Relaxed structures from a DFT study of the intrinsic stacking fault on (111) in a random zinc-blende Ga0.833In0.167As alloy

They can include metastable forms and reference structures, such as a clean host or a free molecule. Learned potentials proposed many of the starting structures, and made any amorphous part.

The alloy (As72Ga60In12), relaxed in r2SCAN:
144
Lattice="12.1785 -7.0312 0 0 14.0625 0 2.0297 1.1719 19.9171" pbc="T T T"
Ga 12.126 -2.336 0.406
Ga 2.007 1.188 0.386
Ga 6.102 1.158 0.447
Ga 10.145 1.167 0.403
In 4.034 4.681 0.394
Ga 8.18 4.66 0.413
Ga 12.166 4.706 0.37
Ga 1.997 8.218 0.364
In 6.109 8.211 0.412
Ga 10.172 8.207 0.388
Ga 4.059 11.745 0.423
Ga 8.151 -2.332 0.469
As 2.027 1.348 2.848
As 12.058 4.758 2.814
As 2.155 8.133 2.825
As 8.138 -2.372 2.928
As 12.169 -2.296 2.877
As 10.032 1.104 2.853
As 6.069 1.169 2.913
As 8.095 4.679 2.888
As 10.134 8.233 2.86
As 4.174 11.644 2.87
As 4.082 4.721 3
As 6.137 8.165 3.02
Ga 12.134 -4.623 3.681
Ga 6.129 -1.179 3.734
Ga 10.134 -1.187 3.725
Ga 8.094 2.344 3.727
In 12.18 2.302 3.7
Ga 4.085 2.392 3.715
Ga 2.037 5.846 3.75
Ga 10.075 5.908 3.689
Ga 4.11 9.328 3.734
In 2.052 12.932 3.685
Ga 6.112 5.845 3.796
Ga 8.137 9.374 3.757
As 12.053 -4.616 6.155
As 6.123 -1.168 6.228
As 10.14 -1.176 6.207
As 4.186 2.422 6.169
As 8.165 2.358 6.219
As 2.032 5.824 6.236
As 10.036 5.941 6.165
As 4.056 9.325 6.21
As 8.088 9.396 6.228
As 12.189 2.175 6.305
As 6.095 5.872 6.265
As 2.134 12.818 6.281
Ga 8.147 -2.347 7.039
In 2.038 1.237 7.044
Ga 6.132 1.197 7.014
Ga 10.094 8.246 7.045
Ga 4.131 11.648 7.024
Ga 12.154 -2.322 7.056
Ga 10.134 1.119 7.078
Ga 4.084 4.707 7.063
Ga 8.103 4.699 7.066
In 12.119 4.65 7.099
Ga 2.064 8.138 7.089
Ga 6.091 8.209 7.055
As 8.252 -2.411 9.511
As 12.191 -2.33 9.548
As 6.068 1.294 9.479
As 6.113 8.206 9.539
As 10.168 8.207 9.527
As 4.063 11.566 9.471
As 10.132 1.132 9.556
As 2.02 1.3 9.644
As 4.071 4.723 9.555
As 8.111 4.71 9.553
As 2.036 8.164 9.557
As 12.03 4.608 9.702
Ga 8.121 2.358 10.311
Ga 12.149 -4.644 10.401
In 6.117 -1.172 10.365
Ga 10.183 -1.187 10.397
Ga 12.173 2.26 10.395
Ga 4.061 2.407 10.395
Ga 2.038 5.841 10.374
Ga 6.095 5.887 10.357
Ga 10.089 5.906 10.399
Ga 4.063 9.301 10.38
Ga 8.147 9.352 10.379
In 2.021 12.874 10.435
As 8.11 2.236 12.743
As 12.31 2.236 12.849
As 2.057 5.815 12.839
As 6.096 5.989 12.823
As 10.127 6.018 12.841
As 4.058 9.374 12.847
As 12.161 -4.679 12.861
As 10.161 -1.191 12.879
As 3.957 2.272 12.853
As 8.114 9.426 12.864
As 6.05 -1.184 12.972
As 2.024 12.859 13.043
Ga 8.105 -0.03 13.646
In 10.186 3.53 13.641
Ga 10.161 -3.525 13.683
Ga 12.225 -0.072 13.681
Ga 1.998 3.495 13.677
In 6.067 3.53 13.723
Ga 4.039 7.046 13.668
Ga 8.105 7.112 13.707
Ga 12.18 7.064 13.718
Ga 2.061 10.506 13.741
Ga 6.059 10.532 13.678
Ga 4.037 -0.013 13.782
As 10.255 -3.582 16.141
As 12.285 -0.083 16.141
As 8.001 0.101 16.08
As 4.044 7.004 16.141
As 5.954 10.483 16.125
As 4.043 0.007 16.244
As 2.048 3.485 16.15
As 10.158 3.657 16.239
As 12.2 7.034 16.183
As 8.109 7.059 16.184
As 2.006 10.515 16.212
As 6.088 3.548 16.338
Ga 6.045 8.183 16.932
Ga 12.231 -2.385 17.004
In 8.102 -2.347 16.955
Ga 2.024 1.181 17.018
In 10.168 1.177 17.021
Ga 4.018 4.692 16.995
Ga 12.202 4.719 17.027
Ga 2.055 8.18 17.016
Ga 10.18 8.168 16.988
Ga 4.013 11.712 17.026
Ga 6.041 1.199 17.069
Ga 8.126 4.738 17.052
As 3.917 4.649 19.442
As 10.258 8.134 19.447
As 5.988 8.273 19.363
As 12.155 -2.348 19.487
As 2.035 1.177 19.487
As 6.086 1.194 19.54
As 8.232 4.641 19.498
As 12.213 4.668 19.494
As 2.007 8.196 19.493
As 4.058 11.742 19.51
As 8.14 -2.199 19.552
As 10.157 1.159 19.622

The alloy (As72Ga60In12), relaxed in r2SCAN:
144
Lattice="12.1785 -7.0312 0 0 14.0625 0 -2.0297 1.1719 19.9192" pbc="T T T"
Ga 0.003 11.734 0.346
Ga 10.174 -5.854 0.414
Ga 4.048 -2.315 0.422
Ga 12.123 -2.336 0.403
Ga 2.011 1.178 0.369
Ga 6.087 1.158 0.437
Ga 10.15 1.164 0.401
In 4.024 4.666 0.406
Ga 8.178 4.659 0.429
Ga 1.996 8.217 0.363
In 6.098 8.215 0.4
Ga 8.148 -2.325 0.459
As 10.048 1.093 2.85
As 2.045 1.326 2.829
As 2.155 8.139 2.825
As -0.081 11.781 2.782
As 10.149 -5.83 2.896
As 8.137 -2.364 2.914
As 6.048 1.163 2.901
As -0.004 4.735 2.873
As 8.098 4.671 2.909
As 4.157 11.654 2.874
As 4.069 4.696 3.016
As 6.122 8.173 3.004
Ga 8.119 -4.677 3.735
Ga 6.121 -1.182 3.716
Ga 10.137 -1.199 3.732
In 2.049 -1.123 3.746
Ga 8.085 2.304 3.693
Ga 0.009 2.409 3.672
Ga 10.122 5.874 3.666
In 0.004 9.343 3.707
Ga 4.102 9.345 3.74
Ga 4.071 2.368 3.761
Ga 2.035 5.856 3.751
Ga 6.09 5.853 3.771
As 0.134 2.439 6.14
As 10.262 5.786 6.125
As 8.009 -4.62 6.192
As 6.08 -1.183 6.203
As 10.162 -1.21 6.22
As 8.126 2.176 6.163
As 4.098 2.349 6.241
As 2.019 5.894 6.236
As 5.991 5.927 6.223
As 4.009 9.397 6.22
As 0.009 9.331 6.321
As 2.059 -1.158 6.369
In 10.179 -5.821 7.015
Ga 6.026 8.252 7.046
Ga 4.097 -2.356 7.07
Ga 8.104 -2.316 7.056
Ga 6.093 1.124 7.051
Ga 10.157 1.109 7.063
Ga 2.061 1.22 7.051
In 8.104 4.633 7.057
Ga 0.027 4.714 7.062
Ga 4.025 4.702 7.058
Ga 2.041 8.204 7.099
Ga 0.038 11.669 7.051
As 4.198 -2.415 9.536
As 8.133 -2.328 9.546
As 6.081 1.138 9.538
As 10.132 1.134 9.539
As 2.003 1.312 9.507
As 4.039 4.716 9.547
As 6.103 8.212 9.528
As -0.026 11.585 9.492
As 10.144 -5.741 9.622
As 0.008 4.728 9.555
As 2.056 8.208 9.571
As 7.981 4.601 9.668
Ga 4.069 2.367 10.307
Ga 8.094 -4.648 10.386
In 2.051 -1.168 10.36
Ga 6.13 -1.18 10.398
Ga 10.152 -1.184 10.369
Ga 8.11 2.265 10.397
Ga -0.01 2.414 10.403
Ga 2.031 5.886 10.373
Ga 6.033 5.901 10.373
Ga -0.016 9.305 10.368
Ga 4.092 9.351 10.405
In 10.119 5.851 10.462
As 4.056 2.237 12.74
As 10.176 -1.212 12.836
As 2.037 5.987 12.834
As 6.071 6.015 12.824
As -0.008 9.373 12.841
As 8.103 -4.68 12.852
As 6.105 -1.188 12.879
As 8.247 2.24 12.851
As -0.111 2.274 12.857
As 4.058 9.424 12.881
As 1.989 12.878 12.97
As 10.134 5.83 13.061
Ga 4.047 -0.03 13.641
In 6.126 3.535 13.645
Ga 6.107 -3.523 13.685
Ga 10.112 -3.531 13.677
Ga 8.168 -0.068 13.683
In 2.009 3.524 13.721
Ga 10.178 3.472 13.744
Ga -0.021 7.048 13.668
Ga 4.053 7.107 13.709
Ga 8.112 7.069 13.724
Ga 1.997 10.53 13.676
Ga -0.023 14.05 13.781
As 6.202 -3.582 16.145
As 10.169 -3.543 16.149
As 8.231 -0.083 16.144
As 3.949 0.101 16.074
As -0.012 7.003 16.14
As 1.9 10.478 16.122
As 10.127 3.484 16.214
As 6.102 3.66 16.242
As 8.141 7.036 16.189
As 4.058 7.058 16.189
As -0.015 14.069 16.241
As 2.034 3.546 16.337
Ga 1.988 8.177 16.934
Ga 10.144 -5.847 17.016
Ga 8.175 -2.385 17.01
Ga 10.178 1.148 17.015
In 6.112 1.18 17.021
Ga -0.038 4.691 16.992
Ga 8.144 4.72 17.033
Ga 6.125 8.17 17.004
Ga -0.039 11.709 17.016
In 4.044 11.718 16.953
Ga 1.985 1.195 17.057
Ga 4.069 4.739 17.058
As -0.149 4.643 19.439
As 1.922 8.259 19.368
As 10.148 -5.853 19.485
As 8.092 -2.35 19.493
As 2.023 1.188 19.524
As 10.126 1.164 19.49
As 4.169 4.643 19.504
As 8.153 4.669 19.502
As 6.199 8.136 19.466
As 0.003 11.736 19.495
As 4.072 -2.193 19.552
As 6.092 1.167 19.623

The alloy (As72Ga60In12), relaxed in r2SCAN:
144
Lattice="12.1785 -7.0312 0 0 14.0625 0 0 -2.3438 19.9174" pbc="T T T"
Ga 10.176 -5.853 0.393
Ga 12.125 -2.352 0.407
Ga 4.053 -2.322 0.425
Ga 2.006 1.188 0.359
Ga 6.084 1.155 0.442
Ga 10.141 1.162 0.428
In 4.033 4.662 0.404
Ga 8.178 4.662 0.401
Ga 12.167 4.708 0.369
Ga 2.003 8.214 0.37
In 6.104 8.209 0.419
Ga 8.141 -2.339 0.459
As 2.031 1.351 2.815
As 12.065 4.771 2.812
As 2.168 8.132 2.83
As 10.147 -5.825 2.869
As 4.167 -2.415 2.875
As 8.124 -2.383 2.913
As 12.175 -2.324 2.879
As 10.024 1.098 2.884
As 6.041 1.166 2.908
As 8.092 4.687 2.87
As 4.083 4.696 3.012
As 6.135 8.169 3.029
Ga 12.165 -4.653 3.716
Ga 6.127 -1.178 3.729
Ga 10.13 -1.225 3.703
In 2.057 -1.102 3.682
Ga 8.055 2.352 3.696
Ga 2.037 5.836 3.732
Ga 10.072 5.909 3.681
In 0.011 9.343 3.681
Ga 8.144 -4.692 3.759
Ga 4.058 2.368 3.76
Ga 6.106 5.842 3.784
Ga 4.116 9.342 3.762
As 8.123 -4.692 6.23
As 10.157 -1.334 6.169
As 6.136 -1.158 6.221
As 0.014 2.305 6.211
As 4.05 2.36 6.24
As 8.006 2.423 6.17
As 2.025 5.822 6.207
As 6.058 5.871 6.248
As 10.024 5.932 6.155
As 4.086 9.386 6.248
As 2.164 -1.07 6.282
As 0.115 9.309 6.279
Ga 4.115 -2.318 7.048
Ga 0.018 4.63 7.041
Ga 2.1 8.136 7.041
Ga 6.116 8.2 7.042
Ga 10.14 -5.837 7.058
Ga 8.125 -2.381 7.053
In 10.097 1.117 7.064
Ga 2.055 1.221 7.101
Ga 6.063 1.189 7.055
Ga 4.054 4.689 7.054
Ga 8.069 4.728 7.054
In 0 11.784 7.062
As 10.17 -5.849 9.549
As 8.116 -2.376 9.538
As 12.173 -2.377 9.523
As 4.051 -2.225 9.507
As 6.074 1.198 9.546
As 4.079 4.691 9.538
As 8.141 4.69 9.533
As 2.035 8.054 9.482
As 6.226 8.136 9.514
As 2.04 1.223 9.581
As 10 1.083 9.674
As 12.165 4.81 9.659
Ga 6.105 -1.153 10.309
Ga 8.161 -4.698 10.386
Ga 10.147 -1.253 10.393
Ga 2.032 -1.106 10.396
Ga 0.002 2.341 10.376
In 12.161 2.319 10.437
Ga 4.069 2.379 10.37
Ga 8.061 2.383 10.387
Ga 2.023 5.782 10.37
Ga 6.116 5.836 10.379
Ga 10.119 5.901 10.41
In 4.093 9.369 10.378
As 6.089 -1.278 12.742
As 10.283 -1.278 12.847
As 0.025 2.307 12.841
As 4.07 2.477 12.832
As 8.1 2.499 12.833
As 2.024 5.855 12.84
As 8.135 -4.703 12.871
As 1.926 -1.244 12.854
As 6.085 5.91 12.864
As 10.13 5.868 12.867
As 12.169 2.307 13.045
As 4.022 9.36 12.983
Ga 6.08 -3.544 13.644
In 8.162 0.016 13.644
Ga 12.146 -7.047 13.673
Ga 10.195 -3.583 13.686
In 4.042 0.012 13.717
Ga 2.009 3.535 13.671
Ga 10.148 3.548 13.72
Ga 6.083 3.597 13.707
Ga 0.032 6.987 13.746
Ga 4.027 7.011 13.678
Ga 8.13 7.027 13.681
Ga 2.005 10.533 13.779
As 10.256 -3.592 16.147
As 5.978 -3.41 16.078
As 0.02 -0.024 16.145
As 2.015 3.495 16.143
As 3.923 6.965 16.125
As 8.226 6.972 16.138
As 12.156 -0.031 16.217
As 8.132 0.146 16.242
As 6.085 3.547 16.185
As 10.17 3.52 16.186
As 2.012 10.555 16.24
As 4.061 0.034 16.331
Ga 4.019 4.665 16.938
Ga 10.202 -5.897 17.001
In 8.139 -2.332 17.032
Ga 1.991 1.181 16.984
Ga 6.097 1.224 17.049
Ga 10.176 1.204 17.035
Ga 0.025 4.665 17.029
Ga 8.152 4.66 16.991
Ga 12.172 4.701 17.011
Ga 1.985 8.197 17.026
In 6.069 8.203 16.95
Ga 4.012 -2.318 17.057
As 1.886 1.132 19.428
As 3.958 4.742 19.372
As 10.12 -5.867 19.484
As 6.1 -5.722 19.547
As 12.153 -2.357 19.511
As 4.05 -2.331 19.527
As 6.201 1.12 19.493
As 10.184 1.145 19.503
As 8.229 4.623 19.451
As 2.025 8.221 19.51
As 0.001 11.722 19.479
As 8.12 -2.358 19.634

The alloy (As72Ga60In12), relaxed in r2SCAN:
144
Lattice="12.1785 -7.0312 0 0 14.0625 0 -2.0297 1.1719 19.9184" pbc="T T T"
Ga 10.174 -5.847 0.395
Ga 4.056 -2.324 0.412
Ga 12.123 -2.328 0.399
Ga 2.004 1.178 0.388
Ga 6.078 1.153 0.436
Ga 10.145 1.171 0.418
In 4.028 4.664 0.421
Ga 8.172 4.656 0.407
Ga 2.007 8.215 0.357
In 6.108 8.208 0.432
Ga -0.009 11.739 0.368
Ga 8.152 -2.33 0.472
As 2.168 8.138 2.816
As -0.113 11.8 2.811
As 10.143 -5.815 2.87
As 8.14 -2.367 2.93
As 10.031 1.116 2.873
As 6.025 1.158 2.899
As 2.021 1.328 2.854
As 8.08 4.67 2.878
As -0.013 4.753 2.867
As 4.167 11.643 2.859
As 4.069 4.696 3.033
As 6.139 8.164 3.043
Ga 6.122 -1.187 3.71
Ga 10.133 -1.18 3.732
In 2.059 -1.142 3.718
Ga 8.044 2.322 3.689
Ga -0.021 2.432 3.67
Ga 2.032 5.857 3.744
Ga 10.065 5.906 3.653
In 0.02 9.345 3.681
Ga 4.116 9.342 3.739
Ga 8.142 -4.678 3.761
Ga 4.053 2.365 3.769
Ga 6.1 5.833 3.79
As 7.981 2.256 6.15
As 0.003 2.522 6.127
As 10.026 5.924 6.101
As 8.135 -4.652 6.222
As 6.108 -1.206 6.183
As 10.153 -1.136 6.206
As 4.029 2.328 6.237
As 6.077 5.831 6.243
As 2.041 5.878 6.215
As 4.106 9.35 6.21
As 0.129 9.307 6.277
As 2.151 12.804 6.321
Ga 6.1 -3.518 7.042
Ga 10.145 -3.462 7.035
Ga 4.135 -0.011 7.044
Ga 8.101 -0.038 7.026
In -0.001 0.065 6.989
In 10.117 3.478 7.016
Ga 2.035 3.558 7.041
Ga 4.066 7.028 7.03
Ga 8.061 7.075 7.01
Ga 6.056 3.495 7.062
Ga 0.019 6.996 7.073
Ga 2.113 10.469 7.097
As 6.07 -3.498 9.536
As 10.134 -3.503 9.518
As 8.141 -0.032 9.519
As 4.214 0.055 9.497
As 2.035 3.534 9.536
As 6.133 3.536 9.55
As -0.004 6.973 9.547
As 4.043 7.029 9.513
As 8.007 7.109 9.474
As -0.014 0.134 9.58
As 10.159 3.393 9.62
As 2.036 10.402 9.551
Ga 8.098 -4.655 10.345
Ga 4.091 2.369 10.302
Ga 6.06 5.899 10.327
In 2.079 -1.175 10.385
Ga 6.142 -1.175 10.386
Ga 10.15 -1.193 10.362
Ga 8.126 2.279 10.382
Ga -0.017 2.416 10.387
Ga 2.04 5.87 10.357
In 10.092 5.868 10.448
Ga 0.005 9.283 10.398
Ga 4.084 9.342 10.394
As 4.048 2.23 12.747
As 8.118 -4.687 12.832
As 10.174 -1.209 12.842
As 8.24 2.247 12.848
As 2.042 5.989 12.83
As 6.088 6.006 12.799
As 6.106 -1.19 12.879
As -0.127 2.281 12.853
As 0.004 9.367 12.873
As 4.064 9.417 12.882
As 1.996 12.868 12.998
As 10.121 5.832 13.055
Ga 6.119 -3.53 13.672
Ga 10.106 -3.526 13.687
Ga 8.164 -0.063 13.683
Ga 4.05 -0.033 13.659
In 2 3.524 13.717
In 6.117 3.534 13.651
Ga 10.174 3.473 13.741
Ga -0.018 7.042 13.685
Ga 4.067 7.097 13.696
Ga 8.11 7.07 13.728
Ga 2.008 10.521 13.703
Ga -0.029 14.052 13.769
As 6.206 -3.582 16.133
As 8.228 -0.076 16.144
As 3.95 0.102 16.091
As 1.901 10.477 16.145
As 10.165 -3.541 16.157
As 10.125 3.488 16.211
As 6.098 3.663 16.248
As -0.012 7.001 16.156
As 8.135 7.039 16.191
As 4.06 7.054 16.179
As -0.022 14.069 16.233
As 2.025 3.545 16.333
Ga 1.996 8.172 16.941
Ga 10.142 -5.848 17.017
Ga 8.171 -2.379 17.006
In 6.113 1.183 17.035
Ga 10.175 1.154 17.019
Ga -0.04 4.689 17.004
Ga 8.145 4.722 17.033
Ga 6.12 8.173 17
Ga -0.045 11.713 17.022
In 4.054 11.713 16.959
Ga 1.977 1.195 17.058
Ga 4.061 4.737 17.053
As 1.938 8.254 19.376
As 10.149 -5.855 19.487
As 8.094 -2.343 19.487
As 2.015 1.184 19.526
As 10.126 1.172 19.495
As -0.145 4.642 19.452
As 4.163 4.636 19.497
As 8.154 4.668 19.501
As 6.199 8.137 19.459
As -0.003 11.739 19.504
As 4.085 -2.205 19.557
As 6.093 1.164 19.637

The alloy (As72Ga60In12), relaxed in r2SCAN:
144
Lattice="12.1785 -7.0312 0 0 14.0625 0 0 -2.3438 19.9199" pbc="T T T"
Ga 10.175 -5.844 0.38
Ga 4.055 -2.321 0.421
Ga 12.121 -2.33 0.4
Ga 2.003 1.188 0.371
Ga 6.077 1.155 0.432
Ga 10.146 1.171 0.423
In 4.033 4.667 0.422
Ga 8.173 4.658 0.402
Ga 12.169 4.708 0.366
Ga 2.003 8.22 0.366
In 6.109 8.212 0.432
Ga 8.148 -2.33 0.481
As 2.024 1.339 2.833
As 12.068 4.759 2.809
As 2.166 8.136 2.826
As 10.15 -5.817 2.851
As 4.169 -2.423 2.869
As 8.133 -2.374 2.942
As 12.165 -2.289 2.869
As 10.036 1.109 2.878
As 6.031 1.156 2.894
As 8.09 4.668 2.873
As 4.083 4.691 3.034
As 6.142 8.162 3.043
Ga 10.074 5.912 3.641
Ga 12.158 -4.612 3.675
Ga 6.117 -1.179 3.728
Ga 10.13 -1.189 3.734
In 2.058 -1.125 3.685
Ga 8.049 2.321 3.685
Ga 2.037 5.846 3.728
In 0.018 9.342 3.706
Ga 8.153 -4.694 3.759
Ga 4.057 2.357 3.76
Ga 6.117 5.834 3.79
Ga 4.116 9.334 3.754
As 7.983 2.263 6.145
As 0.003 2.497 6.138
As 10.037 5.943 6.087
As 8.153 -4.676 6.217
As 6.098 -1.185 6.208
As 10.147 -1.145 6.207
As 4.029 2.319 6.227
As 6.098 5.833 6.243
As 2.046 5.862 6.192
As 4.107 9.344 6.227
As 2.142 -1.22 6.279
As 0.122 9.313 6.307
Ga 6.131 -3.519 7
Ga 10.152 -3.475 7.04
Ga 8.109 -0.022 7.04
Ga 2.037 3.542 7.023
Ga 6.045 3.494 7.04
In 10.102 3.512 7.014
Ga 0.027 6.974 7.045
Ga 4.07 6.996 7.019
In 12.175 -6.983 7.051
Ga 4.103 -0.003 7.087
Ga 8.083 7.06 7.055
Ga 2.114 10.526 7.054
As 6.227 -3.461 9.466
As 10.174 -3.545 9.527
As 8.162 0.031 9.536
As 2.023 3.465 9.512
As 6.071 3.508 9.52
As 0.016 6.894 9.502
As 4.049 6.893 9.493
As 8.101 7.05 9.546
As 2.036 10.668 9.487
As 4.078 0.021 9.568
As 10.023 3.604 9.617
As 12.147 -7.018 9.665
Ga 6.131 -1.154 10.301
Ga 10.165 -1.224 10.348
Ga 8.158 -4.683 10.372
Ga 2.028 -1.129 10.388
Ga 0.008 2.348 10.393
In 12.156 2.326 10.406
Ga 4.062 2.366 10.356
Ga 8.07 2.372 10.374
Ga 2.028 5.773 10.361
Ga 6.096 5.834 10.368
Ga 10.104 5.904 10.435
In 4.103 9.365 10.372
As 6.086 -1.291 12.746
As 10.281 -1.256 12.822
As 4.059 2.475 12.83
As 8.099 2.48 12.834
As 2.029 5.857 12.845
As 8.135 -4.701 12.87
As 1.909 -1.258 12.855
As 0.03 2.32 12.864
As 6.085 5.903 12.866
As 10.133 5.866 12.895
As 12.163 2.309 13.026
As 4.027 9.35 12.986
Ga 12.147 -7.041 13.692
Ga 6.081 -3.552 13.656
Ga 10.191 -3.564 13.676
In 4.031 0.003 13.709
In 8.154 0.003 13.66
Ga 2.013 3.541 13.69
Ga 10.143 3.538 13.725
Ga 6.08 3.586 13.703
Ga 0.031 6.992 13.736
Ga 4.032 7.004 13.689
Ga 8.127 7.027 13.687
Ga 2.003 10.521 13.775
As 10.254 -3.585 16.139
As 5.977 -3.417 16.088
As 3.927 6.961 16.136
As 8.224 6.97 16.144
As 0.021 -0.024 16.161
As 12.155 -0.029 16.208
As 2.019 3.494 16.159
As 6.084 3.542 16.183
As 10.169 3.514 16.189
As 2.008 10.547 16.235
As 4.055 0.029 16.327
As 8.13 0.138 16.255
Ga 10.199 -5.89 17
In 8.138 -2.339 17.044
Ga 1.993 1.18 17.001
Ga 6.091 1.221 17.049
Ga 10.175 1.202 17.036
Ga 0.024 4.671 17.022
Ga 4.024 4.663 16.95
Ga 8.151 4.655 16.993
Ga 12.172 4.697 17.014
Ga 1.984 8.194 17.025
In 6.072 8.199 16.967
Ga 4.006 -2.321 17.055
As 1.886 1.138 19.448
As 3.964 4.746 19.384
As 10.119 -5.852 19.483
As 4.043 -2.33 19.525
As 12.154 -2.342 19.499
As 6.193 1.123 19.493
As 10.183 1.152 19.502
As 8.228 4.624 19.454
As 2.027 8.225 19.508
As 0.001 11.725 19.482
As 6.109 -5.716 19.563
As 8.121 -2.352 19.646

The alloy (As72Ga60In12), relaxed in r2SCAN:
144
Lattice="12.1785 -7.0312 0 0 14.0625 0 2.0297 1.1719 19.9191" pbc="T T T"
Ga 12.122 -2.331 0.395
Ga 2.001 1.18 0.384
Ga 6.079 1.152 0.44
Ga 10.142 1.17 0.42
In 4.029 4.669 0.417
Ga 8.168 4.655 0.4
Ga 12.166 4.705 0.363
Ga 1.997 8.218 0.359
In 6.108 8.205 0.432
Ga 10.173 8.214 0.388
Ga 4.053 11.742 0.419
Ga 8.149 -2.333 0.479
As 2.025 1.33 2.848
As 12.067 4.763 2.806
As 2.161 8.141 2.818
As 8.143 -2.37 2.939
As 12.175 -2.285 2.863
As 10.034 1.114 2.875
As 6.037 1.158 2.905
As 8.085 4.673 2.871
As 10.15 8.245 2.862
As 4.17 11.646 2.866
As 4.079 4.706 3.028
As 6.146 8.165 3.042
Ga 10.07 5.905 3.644
Ga 12.159 -4.605 3.674
Ga 6.124 -1.187 3.728
Ga 10.144 -1.186 3.725
Ga 8.054 2.333 3.696
In 12.193 2.315 3.699
Ga 4.059 2.373 3.747
Ga 2.036 5.858 3.739
Ga 4.114 9.337 3.73
In 2.054 12.923 3.71
Ga 6.111 5.838 3.796
Ga 8.154 9.376 3.763
As 12.176 -4.521 6.136
As 10.03 5.922 6.09
As 6.105 -1.207 6.207
As 10.166 -1.145 6.194
As 4.027 2.336 6.206
As 7.992 2.278 6.16
As 2.041 5.875 6.21
As 4.097 9.337 6.195
As 8.148 9.393 6.224
As 12.293 2.278 6.298
As 6.087 5.834 6.252
As 2.131 12.807 6.31
Ga 10.145 -3.462 7.049
Ga 4.106 0.007 7.015
Ga 8.125 -0.026 6.993
Ga 2.034 3.552 7.021
Ga 4.067 7.016 7.033
Ga 8.083 7.06 7.039
In 12.163 7.089 7.021
Ga 6.102 10.512 7.014
Ga 12.202 -0.041 7.079
Ga 6.041 3.495 7.058
In 10.12 3.505 7.074
Ga 2.114 10.473 7.081
As 10.132 -3.492 9.541
As 4.071 0.127 9.456
As 8.26 0.059 9.46
As 2.006 3.523 9.509
As 6.096 3.529 9.546
As 4.054 6.982 9.518
As 8.108 7.03 9.52
As 2.059 10.414 9.532
As 6.084 10.411 9.489
As 12.198 -0.04 9.555
As 12.051 7.117 9.622
As 10.186 3.555 9.696
Ga 4.04 2.394 10.349
Ga 8.135 2.352 10.332
Ga 6.093 5.877 10.343
Ga 12.156 -4.631 10.39
In 6.133 -1.176 10.361
Ga 10.18 -1.172 10.385
Ga 12.212 2.284 10.385
Ga 2.042 5.834 10.361
Ga 10.098 5.915 10.421
Ga 4.069 9.291 10.374
Ga 8.129 9.353 10.368
In 2.019 12.887 10.406
As 8.098 2.218 12.771
As 3.926 2.262 12.824
As 2.064 5.818 12.84
As 6.097 5.986 12.822
As 12.174 -4.669 12.863
As 10.158 -1.182 12.879
As 12.322 2.252 12.851
As 10.132 6.013 12.869
As 4.065 9.368 12.854
As 8.116 9.423 12.866
As 6.051 -1.195 12.977
As 2.015 12.858 13.026
Ga 10.165 -3.52 13.677
Ga 12.229 -0.062 13.675
Ga 8.1 -0.042 13.67
Ga 1.999 3.504 13.69
In 6.042 3.519 13.707
In 10.181 3.519 13.655
Ga 4.044 7.045 13.678
Ga 8.105 7.11 13.715
Ga 12.183 7.073 13.725
Ga 2.07 10.51 13.745
Ga 6.065 10.524 13.69
Ga 4.031 -0.017 13.766
As 10.26 -3.58 16.137
As 12.288 -0.076 16.137
As 8.005 0.094 16.1
As 5.959 10.48 16.136
As 4.04 0.007 16.23
As 2.053 3.49 16.159
As 4.048 7.005 16.151
As 12.204 7.037 16.189
As 8.111 7.06 16.191
As 2.011 10.522 16.213
As 6.081 3.544 16.326
As 10.16 3.654 16.252
Ga 6.048 8.18 16.946
In 8.107 -2.355 16.97
Ga 12.231 -2.38 17.001
Ga 2.027 1.183 17.018
In 10.171 1.176 17.038
Ga 4.022 4.693 17.004
Ga 8.119 4.734 17.048
Ga 12.205 4.72 17.031
Ga 2.055 8.185 17.016
Ga 10.182 8.171 16.993
Ga 4.017 11.715 17.024
Ga 6.036 1.196 17.06
As 5.988 8.262 19.379
As 12.149 -2.344 19.484
As 2.029 1.175 19.485
As 6.072 1.186 19.529
As 3.914 4.644 19.45
As 8.217 4.634 19.494
As 12.209 4.666 19.499
As 10.256 8.135 19.453
As 2.001 8.202 19.493
As 4.055 11.741 19.505
As 8.138 -2.207 19.567
As 10.149 1.159 19.641
